Relaxed structures from a DFT study of cleavage through a sheet of Re on Co sites in the (0001) plane of Co (P63/mmc); 4.78 Re per nm² or 1 per 4 primitive cells of the plane, neutral cell, cut between atomic planes 1.98 Å apart

They can include metastable forms, forms that only their symmetry keeps from distorting, and reference structures, such as a clean host or a free molecule. Many lattices were held, and may come from another functional. Learned potentials proposed many of the starting structures, and made any amorphous part.

A slab (31 Co and 1 Re atoms, net moment 47.2 μB), relaxed in PBEsol with the first 8 atoms held:
32
Lattice="4.9146 0 0 2.4573 4.2562 0 0 0 26.4" pbc="T T F"
Co 1.229 0.709 12.203
Co 3.686 0.709 12.203
Co 2.457 2.837 12.203
Co 4.915 2.837 12.203
Co 2.457 1.418 14.188
Co 4.915 1.418 14.188
Co 3.686 3.546 14.188
Co 6.143 3.546 14.188
Co 2.457 1.418 6.293
Co 4.915 1.418 6.293
Co 3.686 3.546 6.292
Co 6.143 3.546 6.293
Co 1.229 0.709 8.221
Co 3.686 0.709 8.221
Co 2.457 2.837 8.221
Co 4.915 2.837 8.221
Co 2.457 1.419 10.234
Co 4.915 1.419 10.234
Co 3.686 3.546 10.231
Co 6.143 3.546 10.234
Co 1.229 0.704 16.159
Co 3.686 0.709 16.162
Co 2.461 2.839 16.159
Co 4.911 2.839 16.159
Co 2.444 1.426 18.148
Co 4.927 1.426 18.148
Co 6.143 3.532 18.148
Co 3.686 3.546 18.177
Co 1.229 0.703 20.133
Re 3.686 0.709 20.106
Co 2.462 2.84 20.133
Co 4.91 2.84 20.133

A periodic cell of the crystal with a sheet of the guest (Co31Re, net moment 45.5 μB), relaxed in PBEsol with its height free:
{"group": "P-6m2", "cell": {"a": 4.915, "c": 15.945}, "sites": [["Co", "1c", "1/3", "2/3", 0], ["Co", "2h", "1/3", "2/3", 0.2497], ["Co", "2i", "2/3", "1/3", 0.1249], ["Co", "2i", "2/3", "1/3", 0.3745], ["Co", "3j", 0.3332, 0.1666, 0], ["Co", "3k", 0.3333, 0.1666, 0.5], ["Co", "6n", 0.1647, 0.3294, 0.3729], ["Co", "6n", 0.1665, 0.333, 0.1245], ["Co", "6n", 0.3344, 0.1672, 0.2488], ["Re", "1d", "1/3", "2/3", 0.5]]}
